Relaxed structures: Fm-3m Pt(100) on Fdd2 Y3Ge5(010)

10 cells of Pt(100) on 2 of Y3Ge5(010), with [011] along [100]; the film is strained by +3.2% and −1.6% in the plane and −1.4% along its normal. The learned potential PET-MAD placed the film on the substrate, for up to three pairs of terminations. DFT then relaxed up to 6 Å on each side of the interface, with the rest of the substrate held and the rest of the film rigid, and the same atoms of each slab alone.

The interface (Ge30Pt60Y18), relaxed in r2SCAN+rVV10:
108
Lattice="5.7444 0 0 0 13.6906 0 0 0 36" pbc="T T F"
Ge 0.195 5.75 6.509
Ge 3.067 12.596 6.509
Ge 2.785 1.303 6.638
Ge 5.658 8.149 6.638
Y 0.028 0.097 6.805
Y 2.9 6.943 6.805
Ge 4.243 4.589 7.923
Ge 1.371 11.434 7.923
Y 1.488 3.541 8.097
Y 4.361 10.387 8.097
Ge 4.549 2.187 8.354
Ge 1.677 9.032 8.354
Y 2.895 0.012 9.565
Ge 2.914 6.042 9.576
Y 0.023 6.857 9.565
Ge 0.042 12.887 9.576
Ge 1.068 2.108 10.617
Ge 3.94 8.953 10.617
Y 4.229 3.51 10.989
Ge 1.431 4.587 11.036
Y 1.357 10.356 10.989
Ge 4.303 11.432 11.036
Ge 2.867 1.181 12.348
Ge 5.739 8.026 12.348
Y 5.665 0.102 12.427
Y 2.793 6.947 12.427
Ge 5.398 5.548 12.743
Ge 2.526 12.394 12.743
Y 1.436 3.434 13.805
Y 4.305 10.296 13.806
Ge 4.267 2.583 13.899
Ge 1.367 9.507 13.926
Ge 3.108 5.63 15.043
Ge 0.322 12.344 15.054
Y 2.94 0.148 15.335
Ge 0.112 1.238 15.296
Y 0.076 6.933 15.318
Ge 2.973 8.159 15.278
Ge 1.492 4.388 16.628
Y 4.467 3.547 16.714
Ge 4.597 11.028 16.872
Y 1.789 10.441 17.07
Ge 5.429 8.597 17.776
Y 5.691 13.607 17.814
Y 2.738 6.996 17.859
Ge 2.577 2.106 18.167
Ge 5.575 5.811 18.19
Ge 2.775 13.083 18.309
Pt 0.969 3.692 19.153
Pt 4.286 11.582 19.475
Pt 1.276 9.007 19.627
Pt 3.997 3.555 19.713
Pt 4.018 8.934 19.69
Pt 1.286 11.697 19.721
Pt 4.148 0.838 19.903
Pt 1.272 0.927 19.921
Pt 4.057 6.227 20.096
Pt 1.266 6.301 20.075
Pt 2.749 10.388 21.711
Pt 5.583 10.418 21.691
Pt 5.558 2.171 21.811
Pt 2.718 13.098 21.811
Pt 5.57 13.108 21.778
Pt 2.684 2.218 21.879
Pt 5.561 4.805 21.855
Pt 2.631 4.859 21.898
Pt 2.663 7.701 21.89
Pt 5.537 7.718 21.867
Pt 4.14 11.748 23.737
Pt 1.262 11.754 23.731
Pt 1.246 0.786 23.761
Pt 4.127 0.783 23.771
Pt 1.234 3.527 23.8
Pt 4.124 3.53 23.793
Pt 1.229 6.299 23.784
Pt 4.123 6.284 23.783
Pt 1.246 9.064 23.75
Pt 4.125 9.052 23.763
Pt 2.684 2.175 25.692
Pt 5.556 2.175 25.692
Pt 2.684 4.913 25.692
Pt 5.556 4.913 25.692
Pt 2.684 7.651 25.692
Pt 5.556 7.651 25.692
Pt 2.684 10.389 25.692
Pt 5.556 10.389 25.692
Pt 2.684 13.127 25.692
Pt 5.556 13.127 25.692
Pt 1.249 0.805 27.624
Pt 4.122 0.805 27.624
Pt 1.249 3.543 27.624
Pt 4.122 3.543 27.624
Pt 1.249 6.281 27.624
Pt 4.122 6.281 27.624
Pt 1.249 9.019 27.624
Pt 4.122 9.019 27.624
Pt 1.249 11.757 27.624
Pt 4.122 11.757 27.624
Pt 2.686 2.176 29.511
Pt 5.559 2.176 29.511
Pt 2.686 4.914 29.511
Pt 5.559 4.914 29.511
Pt 2.686 7.652 29.511
Pt 5.559 7.652 29.511
Pt 2.686 10.39 29.511
Pt 5.559 10.39 29.511
Pt 2.686 13.128 29.511
Pt 5.559 13.128 29.511

The strained slab of Fm-3m Pt(100) alone (Pt60), relaxed in r2SCAN+rVV10:
60
Lattice="5.7444 0 0 0 13.6906 0 0 0 23.04" pbc="T T F"
Pt 1.244 0.809 6.754
Pt 4.115 0.809 6.754
Pt 1.244 3.547 6.754
Pt 4.115 3.547 6.754
Pt 1.244 6.285 6.754
Pt 4.116 6.285 6.754
Pt 1.244 9.024 6.754
Pt 4.116 9.024 6.754
Pt 1.244 11.762 6.754
Pt 4.116 11.762 6.754
Pt 2.679 2.178 8.637
Pt 5.552 2.178 8.636
Pt 2.68 4.916 8.637
Pt 5.552 4.916 8.636
Pt 2.68 7.654 8.636
Pt 5.552 7.654 8.636
Pt 2.68 10.392 8.636
Pt 5.552 10.392 8.636
Pt 2.679 13.13 8.637
Pt 5.552 13.131 8.636
Pt 1.242 0.809 10.555
Pt 4.115 0.809 10.555
Pt 1.242 3.547 10.555
Pt 4.115 3.547 10.555
Pt 1.242 6.285 10.555
Pt 4.115 6.285 10.555
Pt 1.242 9.023 10.555
Pt 4.115 9.023 10.555
Pt 1.242 11.761 10.555
Pt 4.115 11.761 10.555
Pt 2.679 2.178 12.484
Pt 5.551 2.178 12.484
Pt 2.679 4.916 12.484
Pt 5.551 4.916 12.484
Pt 2.679 7.654 12.484
Pt 5.551 7.654 12.484
Pt 2.679 10.392 12.484
Pt 5.551 10.392 12.484
Pt 2.679 13.13 12.484
Pt 5.551 13.13 12.484
Pt 1.244 0.808 14.416
Pt 4.116 0.808 14.416
Pt 1.244 3.546 14.416
Pt 4.116 3.546 14.416
Pt 1.244 6.284 14.416
Pt 4.116 6.284 14.416
Pt 1.244 9.022 14.416
Pt 4.116 9.022 14.416
Pt 1.244 11.76 14.416
Pt 4.116 11.76 14.416
Pt 2.681 2.179 16.303
Pt 5.553 2.179 16.303
Pt 2.681 4.917 16.303
Pt 5.553 4.917 16.303
Pt 2.681 7.655 16.303
Pt 5.553 7.655 16.303
Pt 2.681 10.393 16.303
Pt 5.553 10.393 16.303
Pt 2.681 13.131 16.303
Pt 5.553 13.131 16.303

The interface (Ge30Pt60Y18), relaxed in r2SCAN+rVV10:
108
Lattice="5.7444 0 0 0 13.6906 0 0 0 38.4" pbc="T T F"
Ge 1.468 2.582 7.598
Ge 4.341 9.428 7.598
Y 4.356 3.27 7.841
Y 1.484 10.115 7.841
Ge 0.234 5.563 8.653
Ge 3.107 12.409 8.653
Y 0.058 0.102 9.094
Ge 2.834 1.153 9.09
Y 2.93 6.947 9.094
Ge 5.706 7.998 9.09
Y 1.511 3.538 10.525
Ge 4.337 4.604 10.454
Y 4.384 10.383 10.525
Ge 1.464 11.449 10.454
Ge 4.619 2.115 10.846
Ge 1.746 8.96 10.846
Ge 2.857 6.072 11.925
Ge 5.73 12.918 11.925
Y 5.718 6.843 11.958
Y 2.846 13.688 11.958
Ge 1.09 2.126 13.059
Ge 3.962 8.971 13.059
Y 4.229 3.524 13.376
Y 1.357 10.369 13.376
Ge 1.431 4.604 13.455
Ge 4.303 11.449 13.455
Ge 2.89 1.127 14.684
Y 5.681 0.09 14.8
Y 2.748 6.953 14.804
Ge 5.709 8.002 14.796
Ge 2.448 12.27 15.306
Ge 5.306 5.574 15.393
Ge 4.264 2.569 16.196
Y 1.518 3.527 16.221
Ge 1.527 9.305 16.339
Y 4.405 10.236 16.335
Ge 3.331 5.609 17.284
Ge 0.265 12.53 17.416
Y 3.067 0.205 17.638
Ge 0.221 1.312 17.616
Ge 2.996 7.923 18.028
Y 0.126 6.996 18.268
Y 4.518 3.63 18.968
Y 1.546 10.424 18.985
Ge 4.484 9.723 19.422
Ge 1.61 4.405 19.491
Ge 4.674 12.58 19.723
Ge 1.516 1.438 19.809
Pt 2.929 8.265 20.669
Pt 0.066 5.702 20.895
Pt 0.173 8.367 20.904
Pt 3.07 5.639 21.019
Pt 3.098 0.145 21.144
Pt 3.058 2.893 21.166
Pt 3.095 11.097 21.169
Pt 0.166 2.932 21.257
Pt 0.227 11.125 21.273
Pt 0.19 0.17 21.398
Pt 4.459 7.022 22.96
Pt 1.594 7.06 22.954
Pt 1.621 4.349 23.137
Pt 4.486 4.327 23.117
Pt 1.657 9.71 23.088
Pt 4.484 9.689 23.121
Pt 4.462 1.584 23.215
Pt 1.685 12.453 23.213
Pt 1.668 1.543 23.253
Pt 4.475 12.487 23.263
Pt 0.182 5.692 25.045
Pt 3.056 5.688 25.048
Pt 0.197 8.368 25.034
Pt 3.063 8.356 25.046
Pt 0.197 0.179 25.114
Pt 3.068 0.175 25.147
Pt 0.196 2.958 25.089
Pt 3.071 2.959 25.115
Pt 0.202 11.094 25.094
Pt 3.065 11.079 25.114
Pt 1.631 1.547 27.01
Pt 4.504 1.547 27.01
Pt 1.631 4.285 27.01
Pt 4.504 4.285 27.01
Pt 1.631 7.023 27.01
Pt 4.504 7.023 27.01
Pt 1.631 9.761 27.01
Pt 4.504 9.761 27.01
Pt 1.631 12.5 27.01
Pt 4.504 12.5 27.01
Pt 0.197 0.177 28.942
Pt 3.069 0.177 28.942
Pt 0.197 2.915 28.942
Pt 3.069 2.915 28.942
Pt 0.197 5.654 28.942
Pt 3.069 5.654 28.942
Pt 0.197 8.392 28.942
Pt 3.069 8.392 28.942
Pt 0.197 11.13 28.942
Pt 3.069 11.13 28.942
Pt 1.634 1.548 30.829
Pt 4.506 1.548 30.829
Pt 1.634 4.286 30.829
Pt 4.506 4.286 30.829
Pt 1.634 7.024 30.829
Pt 4.506 7.024 30.829
Pt 1.634 9.763 30.829
Pt 4.506 9.763 30.829
Pt 1.634 12.501 30.829
Pt 4.506 12.501 30.829
